Relaxed crystal structures

Gd2TiO5 (Pnma), relaxed in HSE06:
{"group": "Pnma", "cell": {"a": 10.492, "b": 3.742, "c": 11.325}, "sites": [["Gd", "4c", 0.1114, 0.25, 0.222], ["Gd", "4c", 0.1369, 0.25, 0.5558], ["Ti", "4c", 0.1779, 0.25, 0.8785], ["O", "4c", 0.0144, 0.25, 0.8439], ["O", "4c", 0.2242, 0.25, 0.0393], ["O", "4c", 0.2612, 0.25, 0.7301], ["O", "4c", 0.265, 0.25, 0.3813], ["O", "4c", 0.4933, 0.25, 0.1044]]}

Sr3Ti2Ta2O12 (Pn-3m), relaxed in HSE06:
{"group": "Pn-3m", "origin": 2, "cell": {"a": 7.851}, "sites": [["Sr", "6d", 0.25, 0.75, 0.75], ["Ti", "4b", 0, 0, 0], ["Ta", "4c", 0.5, 0.5, 0.5], ["O", "24k", 0.0061, 0.0061, 0.7516]]}

Ba3Ti2Ta2O12 (Pn-3m), relaxed in HSE06:
{"group": "Pn-3m", "origin": 2, "cell": {"a": 7.968}, "sites": [["Ba", "6d", 0.25, 0.75, 0.75], ["Ti", "4b", 0, 0, 0], ["Ta", "4c", 0.5, 0.5, 0.5], ["O", "24k", 0.0042, 0.0042, 0.7509]]}

Ba3Ti2Nb2O12 (R3m), relaxed in HSE06:
{"group": "R3m", "cell": {"a": 11.338, "c": 13.965}, "sites": [["Ba", "9b", 0.1668, -0.1668, 0.5833], ["Ba", "9b", -0.1664, 0.1664, 0.416], ["Ti", "3a", 0, 0, 0.0097], ["Ti", "9b", 0.1667, -0.1667, 0.3416], ["Nb", "3a", 0, 0, 0.5046], ["Nb", "9b", -0.167, 0.167, 0.1715], ["O", "9b", 0.086, -0.086, 0.9111], ["O", "9b", -0.0831, 0.0831, 0.0719], ["O", "9b", 0.0866, -0.0866, 0.4116], ["O", "9b", -0.0833, 0.0833, 0.5721], ["O", "18c", -0.0021, 0.7443, 0.241], ["O", "18c", -0.0029, 0.2535, 0.7411]]}

La5Al3Ti3O18 (P-1), relaxed in HSE06:
{"group": "P-1", "cell": {"a": 7.66, "b": 9.349, "c": 10.827, "alpha": 106.82, "beta": 90.12, "gamma": 65.91}, "sites": [["La", "2i", 0.7621, 0.0008, 0.252], ["La", "2i", 0.0829, 0.3294, 0.5809], ["La", "2i", 0.5841, 0.3333, 0.5878], ["La", "2i", 0.4094, 0.6728, 0.9197], ["La", "2i", 0.9152, 0.67, 0.9168], ["Ti", "1a", 0, 0, 0], ["Ti", "1b", 0, 0, 0.5], ["Ti", "2i", 0.3323, 0.3223, 0.3314], ["Ti", "2i", 0.3455, 0.3202, 0.8324], ["Al", "1d", 0.5, 0, 0], ["Al", "1f", 0.5, 0, 0.5], ["Al", "2i", 0.8356, 0.3324, 0.3313], ["Al", "2i", 0.8329, 0.331, 0.832], ["O", "2i", 0.909, 0.1615, 0.1714], ["O", "2i", 0.1028, 0.8118, 0.0659], ["O", "2i", 0.2466, 0.0127, -0.0138], ["O", "2i", 0.926, 0.1629, 0.6708], ["O", "2i", 0.1201, 0.8133, 0.5695], ["O", "2i", 0.2445, 0.015, 0.5045], ["O", "2i", 0.2657, 0.4851, 0.5105], ["O", "2i", 0.4122, 0.1852, 0.1553], ["O", "2i", 0.4535, 0.1558, 0.4075], ["O", "2i", 0.2189, 0.5172, 0.2652], ["O", "2i", 0.5766, 0.35, 0.3219], ["O", "2i", 0.0793, 0.3371, 0.3475], ["O", "2i", 0.2524, 0.4857, 0.0106], ["O", "2i", 0.4035, 0.1866, 0.6548], ["O", "2i", 0.4338, 0.1561, 0.9087], ["O", "2i", 0.2187, 0.5163, 0.7658], ["O", "2i", 0.5725, 0.3606, 0.8316], ["O", "2i", 0.0893, 0.3175, 0.8392]]}

La5Al3Ti3O18 (C2/m), relaxed in HSE06:
{"group": "C2/m", "cell": {"a": 9.355, "b": 16.234, "c": 9.365, "beta": 109.12}, "sites": [["La", "4i", 0.6245, 0, 0.3814], ["La", "8j", 0.1269, 0.1657, 0.3723], ["La", "8j", 0.3744, 0.1645, 0.124], ["Ti", "4i", 0.2282, 0, 0.2322], ["Ti", "8j", 0.247, 0.1611, 0.7554], ["Al", "2b", 0, 0.5, 0], ["Al", "2c", 0, 0, 0.5], ["Al", "4g", 0, 0.1648, 0], ["Al", "4h", 0, 0.3328, 0.5], ["O", "4i", 0.3997, 0, 0.1499], ["O", "4i", 0.114, 0, 0.3657], ["O", "8j", 0.1406, 0.0924, 0.1251], ["O", "8j", 0.367, 0.0844, 0.3897], ["O", "8j", 0.3998, 0.1679, 0.6471], ["O", "8j", 0.1018, 0.1743, 0.8542], ["O", "8j", 0.1374, 0.251, 0.6109], ["O", "8j", 0.1344, 0.0852, 0.6063], ["O", "8j", 0.3647, 0.2493, 0.8891], ["O", "8j", 0.3749, 0.0853, 0.8859]]}

Nd5Al3Ti3O18 (C2/m), relaxed in HSE06:
{"group": "C2/m", "cell": {"a": 9.282, "b": 16.088, "c": 9.3, "beta": 108.89}, "sites": [["Nd", "4i", 0.6262, 0, 0.3824], ["Nd", "8j", 0.13, 0.1657, 0.3743], ["Nd", "8j", 0.3743, 0.1646, 0.1226], ["Ti", "4i", 0.2276, 0, 0.2331], ["Ti", "8j", 0.2468, 0.1613, 0.7562], ["Al", "2b", 0, 0.5, 0], ["Al", "2c", 0, 0, 0.5], ["Al", "4g", 0, 0.165, 0], ["Al", "4h", 0, 0.3328, 0.5], ["O", "4i", 0.4079, 0, 0.1576], ["O", "4i", 0.103, 0, 0.3554], ["O", "8j", 0.1457, 0.0933, 0.1221], ["O", "8j", 0.3623, 0.0842, 0.3958], ["O", "8j", 0.4085, 0.1681, 0.6558], ["O", "8j", 0.0913, 0.1757, 0.8441], ["O", "8j", 0.1428, 0.2511, 0.6052], ["O", "8j", 0.1399, 0.0848, 0.6012], ["O", "8j", 0.3587, 0.249, 0.8957], ["O", "8j", 0.3704, 0.0856, 0.8911]]}

La5Ga3Ti3O18 (C2/m), relaxed in HSE06:
{"group": "C2/m", "cell": {"a": 9.484, "b": 16.419, "c": 9.491, "beta": 108.84}, "sites": [["La", "4i", 0.6334, 0, 0.3722], ["La", "8j", 0.1235, 0.1641, 0.3684], ["La", "8j", 0.373, 0.1663, 0.1146], ["Ga", "4i", 0.2404, 0, 0.2425], ["Ga", "8j", 0.2487, 0.1648, 0.7528], ["Ti", "2b", 0, 0.5, 0], ["Ti", "2c", 0, 0, 0.5], ["Ti", "4g", 0, 0.1575, 0], ["Ti", "4h", 0, 0.3337, 0.5], ["O", "4i", 0.4049, 0, 0.1587], ["O", "4i", 0.1052, 0, 0.3603], ["O", "8j", 0.1468, 0.093, 0.1267], ["O", "8j", 0.3603, 0.0833, 0.3986], ["O", "8j", 0.4118, 0.1679, 0.6579], ["O", "8j", 0.0949, 0.1761, 0.8482], ["O", "8j", 0.1441, 0.2509, 0.6049], ["O", "8j", 0.1397, 0.0867, 0.6022], ["O", "8j", 0.3599, 0.2489, 0.8928], ["O", "8j", 0.3741, 0.0856, 0.888]]}

La5Al3Ti3O18 (P-1), relaxed in HSE06:
{"group": "P-1", "cell": {"a": 12.178, "b": 7.61, "c": 7.65, "alpha": 89.98, "beta": 90.14, "gamma": 71.76}, "sites": [["La", "2i", -0.0006, 0.2498, 0.4925], ["La", "2i", 0.3263, 0.0853, 0.0028], ["La", "2i", 0.3245, 0.5861, 0.0002], ["La", "2i", 0.3253, 0.0856, 0.4987], ["La", "2i", 0.3234, 0.5855, 0.5052], ["Ti", "2i", 0.1541, 0.9214, 0.2351], ["Ti", "2i", 0.1538, 0.4225, 0.7667], ["Ti", "2i", 0.4999, 0.2511, 0.2509], ["Al", "2i", 0.1617, 0.4188, 0.247], ["Al", "2i", 0.1615, 0.9192, 0.7544], ["Al", "2i", 0.4998, 0.7502, 0.2496], ["O", "2i", 0.3379, 0.8533, 0.2513], ["O", "2i", 0.998, 0.9868, 0.2713], ["O", "2i", 0.1621, 0.1698, 0.2723], ["O", "2i", 0.1856, 0.6545, 0.247], ["O", "2i", 0.1699, 0.9009, 0.5025], ["O", "2i", 0.1818, 0.9168, 0.996], ["O", "2i", 0.3381, 0.3507, 0.7531], ["O", "2i", 0.9976, 0.4872, 0.7241], ["O", "2i", 0.1629, 0.6691, 0.7522], ["O", "2i", 0.1828, 0.1556, 0.7339], ["O", "2i", 0.1788, 0.3998, 0.0052], ["O", "2i", 0.1733, 0.4243, 0.4982], ["O", "2i", 0.6664, 0.1853, 0.2549], ["O", "2i", 0.3336, 0.3127, 0.2481], ["O", "2i", 0.4862, 0.5086, 0.288], ["O", "2i", 0.5129, 0.9921, 0.2097], ["O", "2i", 0.4977, 0.2114, 0.5019], ["O", "2i", 0.5023, 0.2886, 0.9992]]}
